Relaxed structures: Fm-3m Ar(100) on Fd-3m Ge(100)

5 cells of Ar(100) on 4 of Ge(100), with [031] along [011]; the film is strained by −2.2% and −2.2% in the plane and +3.5% along its normal. The learned potential PET-MAD placed the film on the substrate, for up to three pairs of terminations. DFT then relaxed up to 6 Å on each side of the interface, with the rest of the substrate held and the rest of the film rigid, and the same atoms of each slab alone.

The interface (Ar35Ge64H8), relaxed in r2SCAN+rVV10:
107
Lattice="8.0016 0 0 0 8.0016 0 0 0 56" pbc="T T F"
H 1.194 2.016 6.817
H 2.812 2.007 6.822
H 5.195 2.016 6.817
H 6.813 2.007 6.822
H 1.194 6.016 6.817
H 2.812 6.008 6.822
H 5.195 6.016 6.817
H 6.813 6.008 6.822
Ge 0.005 2.009 7.762
Ge 4.006 2.009 7.762
Ge 0.005 6.01 7.762
Ge 4.006 6.01 7.762
Ge 0.003 0.008 9.139
Ge 4.004 0.008 9.139
Ge 0.003 4.009 9.139
Ge 4.004 4.009 9.139
Ge 2.004 0.005 10.548
Ge 6.004 0.005 10.548
Ge 2.004 4.005 10.548
Ge 6.004 4.005 10.548
Ge 2.001 2.005 11.969
Ge 6.002 2.005 11.969
Ge 2.001 6.005 11.969
Ge 6.002 6.005 11.969
Ge 0 2 13.386
Ge 4.001 2 13.386
Ge 0 6.001 13.386
Ge 4.001 6.001 13.386
Ge 0 0 14.8
Ge 4.001 0 14.8
Ge 0 4.001 14.8
Ge 4.001 4.001 14.8
Ge 2 0 16.215
Ge 6.001 0 16.215
Ge 2 4.001 16.215
Ge 6.001 4.001 16.215
Ge 2 2 17.629
Ge 6.001 2 17.629
Ge 2 6.001 17.629
Ge 6.001 6.001 17.629
Ge 0 2 19.044
Ge 4.001 2 19.044
Ge 0 6.001 19.044
Ge 4.001 6.001 19.044
Ge 0 0 20.458
Ge 4.001 0 20.458
Ge 0 4.001 20.458
Ge 4.001 4.001 20.458
Ge 2 0 21.873
Ge 6.001 0 21.873
Ge 2 4.001 21.873
Ge 6.001 4.001 21.873
Ge 2 2 23.287
Ge 6.001 2 23.287
Ge 2 6.001 23.287
Ge 6.001 6.001 23.287
Ge 4.01 2.002 24.653
Ge 3.99 6.002 24.654
Ge 0.01 1.998 24.779
Ge 7.992 5.998 24.779
Ge 3.995 0.002 26.05
Ge 4.006 4.002 26.051
Ge 0.001 3.997 26.26
Ge 8 7.998 26.258
Ge 5.923 0.124 27.62
Ge 5.932 3.859 27.636
Ge 2.078 4.125 27.625
Ge 2.069 7.862 27.635
Ge 2.971 1.992 28.432
Ge 5.031 5.992 28.425
Ge 5.372 1.985 29.244
Ge 2.634 5.989 29.243
Ar 7.434 6.764 31.145
Ar 0.496 3.235 31.236
Ar 2.663 0.537 32.212
Ar 4.807 4.559 32.284
Ar 6.043 1.309 33.069
Ar 1.655 5.439 33.862
Ar 3.421 2.525 35.251
Ar 4.79 6.861 35.286
Ar 0.447 0.449 35.435
Ar 6.844 3.838 35.431
Ar 5.942 1.386 38.073
Ar 1.141 2.987 38.073
Ar 4.342 4.587 38.073
Ar 7.543 6.187 38.073
Ar 2.742 7.788 38.073
Ar 0.341 0.586 40.753
Ar 3.542 2.187 40.753
Ar 6.742 3.787 40.753
Ar 1.942 5.387 40.753
Ar 5.142 6.987 40.753
Ar 5.942 1.386 43.433
Ar 1.141 2.987 43.433
Ar 4.342 4.587 43.433
Ar 7.543 6.187 43.433
Ar 2.742 7.788 43.433
Ar 0.331 0.576 46.277
Ar 3.531 2.176 46.277
Ar 6.732 3.777 46.277
Ar 1.931 5.377 46.277
Ar 5.132 6.977 46.277
Ar 5.906 1.359 49.053
Ar 1.105 2.959 49.053
Ar 4.306 4.559 49.053
Ar 7.506 6.16 49.053
Ar 2.705 7.76 49.053

The strained slab of Fm-3m Ar(100) alone (Ar35), relaxed in r2SCAN+rVV10:
35
Lattice="8.0016 0 0 0 8.0016 0 0 0 32" pbc="T T F"
Ar 0.042 6.435 6.971
Ar 1.823 3.231 7.176
Ar 3.348 0.004 7.889
Ar 5.004 4.749 8.185
Ar 6.752 1.549 8.334
Ar 1.693 5.486 10.115
Ar 3.389 2.376 10.747
Ar 4.968 7.029 11.152
Ar 6.737 3.792 11.319
Ar 0.352 0.506 11.389
Ar 6.009 1.367 14.048
Ar 1.208 2.967 14.048
Ar 4.409 4.568 14.048
Ar 7.609 6.168 14.048
Ar 2.808 7.769 14.048
Ar 0.408 0.567 16.728
Ar 3.608 2.167 16.728
Ar 6.809 3.768 16.728
Ar 2.008 5.368 16.728
Ar 5.209 6.968 16.728
Ar 6.009 1.367 19.409
Ar 1.208 2.967 19.409
Ar 4.409 4.568 19.409
Ar 7.609 6.168 19.409
Ar 2.808 7.769 19.409
Ar 0.397 0.557 22.252
Ar 3.598 2.157 22.252
Ar 6.799 3.757 22.252
Ar 1.998 5.358 22.252
Ar 5.198 6.958 22.252
Ar 5.973 1.339 25.029
Ar 1.172 2.94 25.029
Ar 4.372 4.54 25.029
Ar 7.573 6.141 25.029
Ar 2.772 7.741 25.029
